Relaxed structures from a DFT study of a free-standing (101) film of 6 cation layers cut from rutile (P42/mnm) TiO2; bare

They can include metastable forms, forms that only their symmetry keeps from distorting, and reference structures, such as a clean host or a free molecule. Many lattices were held, and may come from another functional. Learned potentials proposed many of the starting structures, and made any amorphous part.

A film (24 O and 12 Ti atoms), relaxed in r2SCAN+rVV10:
36
Lattice="4.5839 0 0 0 5.4515 0 0 0 27.8" pbc="T T F"
O 3.617 1.023 6.981
O 3.272 3.749 6.977
Ti 4.358 2.466 7.779
Ti 2.53 5.189 7.78
O 1.393 1.399 8.425
O 0.912 4.125 8.427
O 3.673 2.602 9.457
O 3.212 5.327 9.458
Ti 2.162 1.477 10.127
Ti 0.14 4.201 10.128
O 0.899 0.272 10.934
O 1.402 2.996 10.936
O 3.182 1.468 11.894
O 3.705 4.193 11.897
Ti 4.495 0.277 12.688
Ti 2.389 3.001 12.691
O 0.903 1.854 13.409
O 1.4 4.581 13.408
O 3.69 0.356 14.391
O 3.193 3.08 14.392
Ti 0.097 1.934 15.111
Ti 2.203 4.661 15.11
O 1.411 0.742 15.906
O 0.888 3.468 15.903
O 3.695 1.938 16.866
O 3.191 4.665 16.864
Ti 2.431 0.734 17.673
Ti 4.453 3.461 17.672
O 1.382 2.335 18.342
O 0.92 5.059 18.343
O 3.201 0.811 19.375
O 3.682 3.537 19.373
Ti 2.064 2.472 20.02
Ti 0.236 5.196 20.021
O 0.976 1.188 20.819
O 1.322 3.913 20.823

A film (24 O and 12 Ti atoms), relaxed in r2SCAN+rVV10:
36
Lattice="4.5839 0 0 0 5.4515 0 0 0 27.9" pbc="T T F"
O 3.471 0.088 6.978
O 3.464 2.814 6.979
Ti 4.096 1.456 8.004
Ti 2.839 4.182 8.005
O 1.267 1.496 8.603
O 1.084 4.222 8.604
O 3.437 0.106 9.457
O 3.498 2.832 9.457
Ti 2.146 1.379 10.226
Ti 0.204 4.104 10.227
O 0.996 0.212 11.076
O 1.355 2.938 11.077
O 3.254 1.498 11.961
O 3.682 4.223 11.964
Ti 4.51 0.259 12.784
Ti 2.421 2.983 12.787
O 0.95 1.82 13.52
O 1.402 4.547 13.518
O 3.7 0.349 14.478
O 3.231 3.073 14.479
Ti 0.128 1.91 15.207
Ti 2.22 4.638 15.206
O 1.428 0.714 16.009
O 0.919 3.44 16.006
O 3.713 1.917 16.959
O 3.22 4.643 16.958
Ti 2.457 0.706 17.772
Ti 4.475 3.433 17.77
O 1.402 2.305 18.441
O 0.947 5.03 18.442
O 3.227 0.786 19.472
O 3.703 3.512 19.471
Ti 2.086 2.443 20.118
Ti 0.261 5.167 20.119
O 1.002 1.158 20.918
O 1.344 3.883 20.922

A film (24 O and 12 Ti atoms), relaxed in r2SCAN+rVV10:
36
Lattice="4.5839 0 0 0 5.4515 0 0 0 28" pbc="T T F"
O 3.436 0.078 6.981
O 3.428 2.803 6.982
Ti 4.061 1.446 8.007
Ti 2.805 4.172 8.008
O 1.233 1.485 8.605
O 1.049 4.211 8.606
O 3.404 0.097 9.459
O 3.463 2.823 9.459
Ti 2.11 1.368 10.228
Ti 0.172 4.093 10.23
O 0.965 0.199 11.081
O 1.319 2.925 11.082
O 3.226 1.491 11.959
O 3.643 4.216 11.962
Ti 4.471 0.249 12.788
Ti 2.395 2.972 12.791
O 0.929 1.796 13.532
O 1.357 4.523 13.531
O 3.647 0.349 14.468
O 3.219 3.074 14.469
Ti 0.105 1.896 15.212
Ti 2.18 4.624 15.209
O 1.349 0.655 16.04
O 0.933 3.381 16.038
O 3.611 1.946 16.919
O 3.257 4.672 16.918
Ti 2.466 0.777 17.772
Ti 4.404 3.504 17.77
O 1.172 2.049 18.541
O 1.113 4.775 18.541
O 3.343 0.662 19.395
O 3.526 3.388 19.394
Ti 0.515 0.701 19.993
Ti 1.771 3.426 19.992
O 1.139 2.069 21.019
O 1.148 4.795 21.019
